Relaxed surfaces of Cr9Si2BC2O18H6 (P3)

Miller indices refer to the conventional cell with roughly a = 8.4 Å, c = 14.2 Å. A slab's termination, or an adsorbate's site, needn't be the most stable one. Unless it was free, the lattice is the bulk crystal's, which may come from another functional.

A (0001) slab (2 B, 4 C, 18 Cr, 12 H, 36 O and 4 Si atoms), relaxed in r2SCAN+rVV10+U with the first 30 atoms held:
76
Lattice="8.4281 0 0 -4.214 7.2989 0 0 0 26.6542" pbc="T T F"
Cr 2.808 0 11.123
Cr -1.404 2.432 11.123
Cr 2.81 4.867 11.123
O -0.038 1.504 12.207
O 2.925 1.649 12.198
O 5.537 1.708 12.198
O 4.18 3.941 12.198
O -1.291 4.086 12.197
O 1.321 4.138 12.197
O -0.03 6.374 12.197
O 2.931 6.514 12.207
O -2.893 6.58 12.207
Cr 5.624 0.002 13.15
Cr 1.404 2.427 13.15
Cr 5.614 4.87 13.15
Cr 4.214 2.433 13.525
Cr 0 4.866 13.524
Cr 0 0 13.555
O 4.292 0.711 14.474
O 6.898 0.789 14.507
O 1.449 0.931 14.507
O 0.081 3.145 14.478
O 2.684 3.226 14.474
O 5.666 3.361 14.474
O 4.296 5.579 14.507
O -1.531 5.656 14.478
O 1.45 5.797 14.478
Cr -1.403 2.447 15.57
Cr 2.796 4.86 15.57
Cr -1.393 7.29 15.57
H 5.594 1.025 7.159
H 0.533 1.894 7.159
H 2.304 1.942 7.159
H 1.378 3.451 7.157
H 4.743 4.333 7.159
H -1.914 4.38 7.157
H -2.841 5.89 7.159
H 0.536 6.766 7.157
H 2.307 6.814 7.159
C 5.622 0.002 7.542
C 1.405 2.43 7.542
C 5.616 4.867 7.542
Si 5.619 0 9.383
Si 1.405 2.433 9.383
Si -2.81 4.866 9.383
O 4.253 0.731 9.946
O 0.04 3.163 9.947
O 2.72 3.251 9.946
O 5.669 3.318 9.946
O -1.495 5.683 9.947
O 1.455 5.752 9.947
O 6.934 0.815 9.951
O 1.453 0.887 9.951
O 4.256 5.597 9.951
Cr 0 0 10.924
Cr 4.214 2.433 10.914
Cr 0 4.866 10.914
Cr 1.408 2.452 15.787
Cr -2.795 4.853 15.787
Cr 1.386 7.293 15.787
O -0.054 1.546 16.737
O 3.035 1.695 16.669
O 5.443 1.781 16.669
B 4.214 2.433 16.69
O 4.165 3.824 16.669
O -1.178 4.129 16.661
O 1.227 4.214 16.661
B 0 4.866 16.684
O -0.049 6.254 16.661
O 2.902 6.48 16.737
O -2.849 6.573 16.737
Si 0 0 17.316
C 0 0 19.151
H 0.862 0.549 19.534
H 7.522 0.473 19.534
H 4.258 6.278 19.534
